Relaxed point defects in Ni2Pt3Pd4 (I4mm)

Each is one defect in a periodic cell, named by the atoms that it adds and removes. Nearby atoms may have rearranged, and its site needn't be the most stable one. Unless it was free, the lattice is the bulk crystal's, which may come from another functional.

One interstitial H atom (HNi10Pd20Pt15, net moment 21.3 μB), relaxed in r2SCAN with the lattice free:
46
Lattice="5.4851 2.7425 0 8.2277 -2.7426 0 -20.5693 6.8565 -17.0659" pbc="T T T"
Ni -12.344 4.115 -17.051
Ni -17.828 6.856 -17.055
Ni -15.083 6.854 -17.051
Ni -12.338 6.858 -17.054
Ni -9.605 6.854 -17.054
Pt -13.714 5.485 -15.327
Pt -10.971 5.485 -15.327
Pt -8.229 5.485 -15.328
Pt -13.713 8.227 -15.328
Pt -10.971 8.227 -15.327
Pd -9.6 4.113 -13.298
Pd -6.858 4.114 -13.298
Pd -12.342 6.856 -13.297
Pd -9.6 6.856 -13.297
Pd -6.857 6.856 -13.298
Pd -5.486 2.742 -11.276
Pd -10.971 5.485 -11.274
Pd -8.229 5.484 -11.276
Pd -5.486 5.485 -11.276
Pd -2.744 5.485 -11.274
Ni -9.6 4.113 -9.558
Ni -6.86 4.118 -9.558
Ni -4.117 4.112 -9.562
Ni -1.37 4.115 -9.562
Ni 1.373 4.108 -9.558
Pt -5.486 2.742 -7.867
Pt -2.742 2.745 -7.858
Pt -0.006 2.742 -7.855
Pt 2.747 2.742 -7.855
Pt -2.745 5.481 -7.858
Pd 1.376 1.316 -5.844
Pd -4.12 1.425 -5.844
Pd -1.372 1.371 -5.811
Pd 4.121 1.388 -5.81
Pd -1.381 4.096 -5.81
H 1.37 2.742 -4.783
Pd 2.742 0 -3.759
Pd 5.467 0.008 -3.761
Pd 5.501 2.734 -3.761
Pd -0.055 2.737 -3.727
Pd 2.796 2.747 -3.727
Pt 4.113 -1.367 -1.717
Pt 6.855 -1.372 -1.705
Pt 1.37 1.366 -1.717
Pt 4.116 1.369 -1.712
Pt 6.852 1.373 -1.712
